Relaxed structures from a DFT study of these cases:
- the reaction C4H10O3P* + H2 → BuPO3H2 + H* at a full inhibitor layer of butylphosphonic acid (bound by BuPO3H2 + OH* → PC4H10O3* + H2O; 3.4 per nm²) on amorphous TiO2 with 4.1 OH per nm²
- H2 adsorbed on a full inhibitor layer of butylphosphonic acid (bound by BuPO3H2 + OH* → PC4H10O3* + H2O; 3.4 per nm²) on amorphous TiO2 with 4.1 OH per nm²

They can include metastable forms and reference structures, such as a clean host or a free molecule. Learned potentials proposed many of the starting structures, and made any amorphous part.

A slab (C20H51O85P5Ti36), relaxed in r2SCAN+rVV10 with the first 47 atoms held:
197
Lattice="13 0 0 -6.5 11.2583 0 0 0 32.5" pbc="T T F"
O 7.145 3.862 6
O -3.152 5.491 6.403
O 4.19 3.112 6.476
O 3.922 0.177 6.751
Ti 8.773 4.061 6.781
O -2.293 8.465 6.923
O 9.6 2.466 7.042
Ti 5.65 3.967 7.07
Ti -2.344 6.75 7.476
Ti 3.905 1.723 7.724
O 5.365 5.664 7.66
Ti -2.189 10.043 7.885
O -0.652 6.258 7.987
Ti 9.406 1.253 8.396
O 8.118 4.448 8.43
O 4.618 8.38 8.356
O 4.009 11.092 8.418
O 5.609 2.754 8.466
O 7.615 0.843 8.588
O 2.293 1.978 8.579
O -0.467 9.516 8.633
O -3.709 9.711 8.83
Ti 5.281 6.845 9.042
O 4.681 0.531 9.054
O -3.212 6.684 9.059
O 7.301 7.459 9.077
O 1.489 4.777 9.332
O 6.505 10.214 9.358
Ti 4.756 9.804 9.48
Ti 6.247 1.338 9.596
Ti 8.244 5.801 9.605
Ti 0.101 5.889 9.558
Ti -5.105 9.102 9.731
O 9.809 2.031 9.945
O 3.756 6.204 9.909
Ti 1.299 1.832 10.098
Ti 0.307 9.35 10.187
O 2.165 9.78 10.227
O -0.526 1.768 10.281
O 6.402 5.481 10.282
O 0.693 7.411 10.531
Ti 2.87 4.807 10.566
O -1.097 5.112 10.661
O 4.293 3.589 10.766
O 5.373 8.192 10.752
O -0.17 11.157 10.923
O 1.778 0.325 10.963
O 6.787 2.575 11.108
O 8.885 5.013 11.14
Ti 10.99 1.417 11.198
O 1.824 3.083 11.337
O -1.357 8.97 11.347
O 4.373 10.721 11.261
Ti 5.817 4.26 11.441
O -4.448 8.811 11.448
Ti -2.462 4.949 11.816
Ti 2.665 10.117 11.917
O 10.702 3.06 12.128
O 1.999 5.537 12.102
O 8.809 0.7 12.186
O 4.713 5.644 12.31
Ti 1.529 7.307 12.274
O 3.133 8.185 12.345
Ti -2.89 8.579 12.29
Ti 5.086 7.576 12.402
O 0.947 9.317 12.418
O -2.539 6.77 12.47
Ti 2.197 0.093 12.746
Ti 7.477 1.803 12.693
Ti -0.699 10.341 12.739
O -2.669 10.512 12.853
O 6.827 7.123 12.954
O 11.914 1.179 13.097
Ti 1.959 3.394 13.207
O 6.251 0.732 13.421
O 6.317 4.006 13.368
O 5.462 9.138 13.452
O 2.301 1.657 13.592
O -2.119 4.802 13.747
O -5.518 10.444 13.713
Ti -1.378 3.038 13.807
O 0.405 6.834 13.757
O 0.332 3.704 13.861
H 0.333 5.878 13.935
O -3.78 8.217 14.03
Ti 7.34 8.499 13.978
O 8.384 2.622 14.126
Ti 4.784 5.072 14.126
Ti 5.283 10.881 14.087
O 3.28 4.112 14.232
O -0.881 9.197 14.237
Ti -3.003 6.43 14.371
O 3.476 10.741 14.366
O 4.378 6.847 14.453
O 8.549 5.477 14.947
Ti 7.353 4.121 15.122
H 4.662 0.139 15.267
O 10.887 2.493 15.32
O 1.576 8.716 15.293
Ti -0.184 7.971 15.376
O -1.804 6.982 15.524
O 5.94 5.271 15.641
Ti 9.185 1.915 15.73
O 6.032 2.628 15.673
O 6.796 8.062 15.656
O 5.798 11.204 15.847
O 7.619 0.635 15.923
H -4.364 11.17 15.897
Ti 2.759 9.815 15.976
Ti 5.237 7.269 16.058
C 4.873 0.296 16.326
O 4.154 8.77 16.299
P 6.309 1.328 16.396
O 0.607 6.112 16.431
H 3.449 1.906 16.55
O 8.435 3.25 16.568
H -2.215 4.841 16.634
O 0.539 3.619 16.808
H -1.387 10.581 16.75
C 2.43 0.047 16.943
O 10.08 0.473 16.88
H 2.375 6.084 16.875
C 3.665 0.94 17.016
O 3.351 5.971 17.011
H -0.011 2.804 17.136
H -3.122 9.342 17.109
P 11.634 0.417 17.196
O -0.338 8.696 17.188
P 0.065 4.999 17.318
H 1.601 0.582 17.417
C -1.703 4.912 17.593
H 8.743 6.109 17.61
H -4.806 9.366 17.586
C -3.883 9.948 17.609
O -0.806 1.703 17.698
O 1.905 9.756 17.764
O 5.379 6.831 17.944
O 6.485 1.632 17.957
H 6.079 9.66 18.023
H 3.906 1.135 18.065
H 7.177 2.302 18.076
H -1.835 3.938 18.078
H -2.033 7.003 18.064
H 5.097 4.041 18.252
P 0.663 9.053 18.302
P 4.084 6.148 18.431
C 5.368 10.382 18.433
C -2.287 6.02 18.469
C 9.195 5.903 18.587
H 4.426 9.843 18.55
H -3.582 10.066 18.656
H 2.819 3.298 18.793
H 8.931 4.866 18.827
O 0.698 5.156 18.759
H 0.7 6.103 19.028
H -0.81 10.795 18.956
C 4.556 4.547 19.059
O 1.061 7.763 19.075
H 2.111 7.487 19.207
O 3.287 6.936 19.424
H -4.094 7.875 19.435
H -1.84 5.957 19.468
C -0.167 10.1 19.496
C 3.436 3.67 19.617
H 7.526 6.801 19.641
C 8.616 6.841 19.635
H 0.317 0.15 19.66
H 7.887 0.296 19.782
H 4.771 1.994 19.839
H 5.292 4.775 19.841
C 5.855 10.903 19.782
H 2.433 1.082 19.939
H -0.818 9.438 20.078
H 11.665 0.406 20.162
H 2.771 4.265 20.247
C 3.995 2.501 20.423
H 6.66 9.008 20.388
C 0.796 10.875 20.403
H 8.976 6.584 20.636
H 2.413 9.457 20.588
C 2.915 1.507 20.824
C 5.986 9.771 20.793
H 5.014 9.28 20.914
H 6.693 0.246 21.066
C 1.737 10.017 21.242
H 4.495 2.892 21.317
H 3.324 0.682 21.411
H 2.134 1.988 21.418
H 9.658 0.34 21.666
H 1.161 9.267 21.796
H -5.508 10.709 22.039
C 6.502 10.257 22.14
C 2.561 10.859 22.207
H 5.838 11.014 22.565
H 3.248 10.241 22.788
H 8.42 0.141 22.907
H 6.579 9.44 22.86

A slab (C20H53O85P5Ti36), relaxed in r2SCAN+rVV10 with the first 47 atoms held:
199
Lattice="13 0 0 -6.5 11.2583 0 0 0 32.5" pbc="T T F"
O 7.145 3.862 6
O -3.152 5.491 6.403
O 4.19 3.112 6.476
O 3.922 0.177 6.751
Ti 8.773 4.061 6.781
O -2.293 8.465 6.923
O 9.6 2.466 7.042
Ti 5.65 3.967 7.07
Ti -2.344 6.75 7.476
Ti 3.905 1.723 7.724
O 5.365 5.664 7.66
Ti -2.189 10.043 7.885
O -0.652 6.258 7.987
Ti 9.406 1.253 8.396
O 8.118 4.448 8.43
O 4.618 8.38 8.356
O 4.009 11.092 8.418
O 5.609 2.754 8.466
O 7.615 0.843 8.588
O 2.293 1.978 8.579
O -0.467 9.516 8.633
O -3.709 9.711 8.83
Ti 5.281 6.845 9.042
O 4.681 0.531 9.054
O -3.212 6.684 9.059
O 7.301 7.459 9.077
O 1.489 4.777 9.332
O 6.505 10.214 9.358
Ti 4.756 9.804 9.48
Ti 6.247 1.338 9.596
Ti 8.244 5.801 9.605
Ti 0.101 5.889 9.558
Ti -5.105 9.102 9.731
O 9.809 2.031 9.945
O 3.756 6.204 9.909
Ti 1.299 1.832 10.098
Ti 0.307 9.35 10.187
O 2.165 9.78 10.227
O -0.526 1.768 10.281
O 6.402 5.481 10.282
O 0.693 7.411 10.531
Ti 2.87 4.807 10.566
O -1.097 5.112 10.661
O 4.293 3.589 10.766
O 5.373 8.192 10.752
O -0.17 11.157 10.923
O 1.778 0.325 10.963
O 6.789 2.574 11.109
O 8.886 5.014 11.141
Ti 10.99 1.416 11.199
O 1.823 3.084 11.336
O -1.357 8.97 11.347
O 4.37 10.721 11.257
Ti 5.819 4.259 11.44
O -4.444 8.816 11.447
Ti -2.46 4.95 11.818
Ti 2.664 10.118 11.912
O 10.707 3.06 12.128
O 2.002 5.538 12.104
O 8.813 0.697 12.196
O 4.723 5.65 12.31
Ti 1.532 7.309 12.273
O 3.133 8.19 12.346
Ti -2.888 8.583 12.293
Ti 5.087 7.586 12.408
O 0.947 9.317 12.417
O -2.537 6.772 12.472
Ti 2.195 0.09 12.745
Ti 7.481 1.807 12.698
Ti -0.698 10.343 12.738
O -2.669 10.514 12.853
O 6.826 7.138 12.959
O 11.91 1.174 13.105
Ti 1.961 3.393 13.206
O 6.255 0.734 13.423
O 6.322 4 13.367
O 5.45 9.151 13.468
O 2.301 1.655 13.587
O -2.119 4.801 13.749
O -5.517 10.445 13.725
Ti -1.376 3.039 13.808
O 0.422 6.842 13.765
O 0.335 3.703 13.862
H 0.35 5.887 13.947
O -3.786 8.217 14.033
Ti 7.335 8.506 13.995
O 8.39 2.619 14.134
Ti 4.791 5.07 14.123
Ti 5.283 10.892 14.12
O 3.288 4.106 14.226
O -0.884 9.199 14.231
Ti -3.003 6.433 14.37
O 3.482 10.772 14.426
O 4.374 6.846 14.453
O 8.55 5.477 14.951
Ti 7.361 4.116 15.126
H 4.683 0.164 15.244
O 10.895 2.488 15.322
O 1.567 8.749 15.315
Ti -0.182 7.981 15.379
O -1.804 6.989 15.517
O 5.942 5.268 15.637
Ti 9.197 1.908 15.74
O 6.047 2.629 15.684
O 6.779 8.059 15.666
H -4.355 11.25 15.815
O 7.633 0.633 15.934
O 5.816 11.225 15.88
Ti 2.753 9.831 16.023
Ti 5.222 7.258 16.063
C 4.881 0.305 16.308
O 4.129 8.753 16.328
P 6.321 1.327 16.403
O 0.598 6.144 16.439
H 3.485 1.938 16.534
O 8.448 3.247 16.572
H -2.236 4.861 16.63
H -1.397 10.582 16.723
O 0.526 3.657 16.815
C 2.424 0.091 16.867
O 10.096 0.479 16.927
H 2.359 6.076 16.851
C 3.672 0.958 16.985
O 3.331 5.942 16.992
H -3.163 9.367 16.99
H -0.028 2.837 17.145
P 11.654 0.461 17.221
O -0.355 8.7 17.186
H 1.599 0.631 17.342
P 0.044 5.032 17.323
H -4.854 9.405 17.444
C -3.922 9.971 17.496
C -1.725 4.946 17.589
H 8.725 6.157 17.579
O -0.817 1.771 17.702
O 1.866 9.789 17.802
O 5.352 6.799 17.947
H 3.894 1.128 18.043
O 6.486 1.621 17.966
H -2.049 7.041 18.045
H 7.183 2.283 18.098
H -1.854 3.976 18.085
H 5.212 9.501 18.134
H 5.055 4.008 18.272
P 0.618 9.078 18.318
P 4.047 6.122 18.419
C -2.313 6.062 18.454
H -3.633 10.056 18.55
C 5.482 10.496 18.484
C 9.167 5.959 18.561
H 6.57 10.522 18.598
H 2.74 3.31 18.729
H 8.89 4.929 18.814
O 0.662 5.192 18.771
H -0.895 10.8 18.883
H 0.656 6.135 19.049
C 4.493 4.519 19.062
O 1.022 7.804 19.118
H 2.061 7.512 19.205
O 3.244 6.921 19.397
H -4.084 7.945 19.381
H -1.874 6.002 19.457
C -0.295 10.102 19.467
C 3.341 3.656 19.576
H 7.505 6.914 19.584
C 8.596 6.923 19.591
H 3.709 10.779 19.663
H 2.238 1.109 19.824
H 4.625 1.942 19.818
C 4.793 10.798 19.816
H 7.757 0.258 19.932
H 5.203 4.738 19.869
H -0.993 9.425 19.972
H 11.558 0.549 20.149
H 2.671 4.257 20.196
C 3.842 2.46 20.382
H 7.3 9.56 20.431
H 4.912 8.775 20.537
C 0.561 10.87 20.477
H 8.936 6.671 20.599
C 2.717 1.494 20.729
H 2.099 9.425 20.946
C 5.178 9.778 20.889
H 6.392 0.28 21.031
H 3.08 0.64 21.305
H 1.942 1.991 21.317
H 4.32 2.823 21.299
C 6.653 9.826 21.27
C 1.333 10.006 21.468
H -6.063 10.828 21.604
H 4.571 9.964 21.779
H 2.767 6.733 21.91
H 0.656 9.274 21.921
H 9.177 0.32 22.118
H 6.873 9.128 22.079
H 2.6 6.625 22.627
C 1.984 10.853 22.553
H 7.733 0.153 23.117
H 2.544 10.238 23.258

A slab (C16H42O82P4Ti36), relaxed in r2SCAN+rVV10 with the first 47 atoms held:
180
Lattice="13 0 0 -6.5 11.2583 0 0 0 32.5" pbc="T T F"
O 7.145 3.862 6
O -3.152 5.491 6.403
O 4.19 3.112 6.476
O 3.922 0.177 6.751
Ti 8.773 4.061 6.781
O -2.293 8.465 6.923
O 9.6 2.466 7.042
Ti 5.65 3.967 7.07
Ti -2.344 6.75 7.476
Ti 3.905 1.723 7.724
O 5.365 5.664 7.66
Ti -2.189 10.043 7.885
O -0.652 6.258 7.987
Ti 9.406 1.253 8.396
O 8.118 4.448 8.43
O 4.618 8.38 8.356
O 4.009 11.092 8.418
O 5.609 2.754 8.466
O 7.615 0.843 8.588
O 2.293 1.978 8.579
O -0.467 9.516 8.633
O -3.709 9.711 8.83
Ti 5.281 6.845 9.042
O 4.681 0.531 9.054
O -3.212 6.684 9.059
O 7.301 7.459 9.077
O 1.489 4.777 9.332
O 6.505 10.214 9.358
Ti 4.756 9.804 9.48
Ti 6.247 1.338 9.596
Ti 8.244 5.801 9.605
Ti 0.101 5.889 9.558
Ti -5.105 9.102 9.731
O 9.809 2.031 9.945
O 3.756 6.204 9.909
Ti 1.299 1.832 10.098
Ti 0.307 9.35 10.187
O 2.165 9.78 10.227
O -0.526 1.768 10.281
O 6.402 5.481 10.282
O 0.693 7.411 10.531
Ti 2.87 4.807 10.566
O -1.097 5.112 10.661
O 4.293 3.589 10.766
O 5.373 8.192 10.752
O -0.17 11.157 10.923
O 1.778 0.325 10.963
O 6.788 2.57 11.108
O 8.883 5.022 11.144
Ti 10.988 1.422 11.201
O 1.835 3.08 11.335
O -1.365 8.976 11.349
O 4.376 10.72 11.271
Ti 5.822 4.253 11.436
O -4.44 8.806 11.442
Ti -2.463 4.963 11.821
Ti 2.657 10.13 11.916
O 10.695 3.069 12.122
O 2.01 5.543 12.103
O 8.805 0.712 12.19
O 4.718 5.641 12.313
Ti 1.536 7.31 12.26
O 3.136 8.198 12.339
Ti -2.893 8.58 12.305
Ti 5.077 7.576 12.398
O 0.945 9.322 12.415
O -2.538 6.776 12.485
Ti 2.172 0.064 12.745
Ti 7.474 1.817 12.71
Ti -0.704 10.338 12.734
O -2.68 10.516 12.864
O 6.795 7.104 13.005
O 11.909 1.186 13.092
Ti 1.952 3.367 13.202
O 6.26 0.725 13.429
O 6.322 3.976 13.359
O 5.424 9.096 13.511
O 2.237 1.626 13.6
O 0.365 6.85 13.701
O -5.553 10.409 13.698
Ti -1.383 3.05 13.797
O 0.322 3.728 13.812
O -2.132 4.806 13.752
H 0.345 5.899 13.914
O -3.797 8.211 14.044
Ti 7.317 8.47 14.047
O 8.396 2.628 14.144
Ti 4.774 5.041 14.114
Ti 5.285 10.876 14.066
O 3.3 4.04 14.225
O -0.905 9.171 14.218
Ti -3.005 6.433 14.396
O 3.481 10.761 14.376
O 4.238 6.779 14.492
O 8.545 5.484 14.969
Ti 7.35 4.128 15.13
H 4.73 0.09 15.301
O 10.904 2.53 15.332
Ti -0.177 7.951 15.349
O 1.553 8.764 15.272
O 5.93 5.276 15.613
O -1.822 6.981 15.565
O 6.048 2.621 15.691
O 6.799 8.044 15.724
Ti 9.205 1.949 15.752
O 5.822 11.219 15.812
H -4.249 10.998 15.891
O 7.656 0.651 15.959
Ti 5.162 7.275 16.005
Ti 2.747 9.842 15.973
O 0.604 6.092 16.207
O 4.124 8.781 16.332
C 4.924 0.268 16.359
P 6.338 1.333 16.43
H 3.444 1.827 16.528
O 8.446 3.28 16.585
O 0.651 3.581 16.624
H -1.315 10.563 16.796
O 10.133 0.518 16.897
H -2.008 4.77 16.94
C -4.013 11.197 16.941
C 3.685 0.881 17.022
H 0.081 2.78 17.004
P 11.691 0.459 17.163
P 0.29 4.981 17.165
O -0.287 8.626 17.207
H 1.618 0.466 17.346
H -2.993 9.292 17.266
H 4.786 6.589 17.545
O -0.704 1.745 17.625
H -4.704 9.259 17.634
C -3.811 9.885 17.686
C -1.367 4.899 17.819
O 1.906 9.786 17.756
O 6.494 1.645 17.988
H 6.149 9.711 17.975
H 3.899 1.11 18.072
H 7.132 2.365 18.112
H 9.074 5.89 18.072
H -1.745 6.999 18.173
H 2.132 4.92 18.319
P 0.698 9.041 18.309
H -1.408 3.948 18.362
C 5.461 10.442 18.411
O 1.222 5.208 18.477
H 4.517 9.917 18.57
C -1.877 6.045 18.688
H -3.586 10.07 18.742
H 1.248 6.918 18.753
C -3.357 5.848 19.008
H -0.77 10.759 18.98
O 1.146 7.804 19.162
H 9.491 4.84 19.411
C -0.113 10.076 19.522
H 0.474 0.211 19.558
H -1.297 6.091 19.616
H -3.738 7.894 19.604
H 7.947 0.276 19.738
C 6.013 10.976 19.73
C -3.886 6.884 19.989
H 11.847 0.49 20.129
H -0.747 9.42 20.125
H 8.046 6.75 20.17
H 6.841 9.092 20.342
C 0.861 10.883 20.391
H 2.445 9.439 20.618
C 6.178 9.861 20.755
H 5.209 9.374 20.916
H 6.764 0.281 21.033
H -3.371 6.814 20.951
C 1.805 10.055 21.256
H 9.773 0.364 21.544
H 1.226 9.355 21.868
H -5.287 10.826 21.942
C 6.731 10.366 22.079
C 2.671 10.936 22.145
H 6.072 11.12 22.515
H 8.56 0.281 22.821
H 6.84 9.558 22.804
H 3.355 10.341 22.754

A molecule (C4H11O3P), relaxed in r2SCAN+rVV10:
19
C4H11O3P
C 1.549 -1.636 1.365
C 1.11 -1.686 -0.093
C -0.116 -0.828 -0.399
C 0.124 0.665 -0.162
P -1.247 1.672 -0.706
O -2.399 1.278 0.336
O -0.788 3.143 -0.269
O -1.668 1.575 -2.11
H 1.877 -0.637 1.656
H 0.73 -1.923 2.029
H 2.381 -2.316 1.548
H 0.882 -2.72 -0.367
H 1.936 -1.373 -0.74
H -0.415 -0.975 -1.44
H -0.957 -1.157 0.22
H 0.3 0.888 0.893
H 1.002 1.011 -0.717
H -1.047 3.788 -0.936
H -3.252 1.232 -0.11
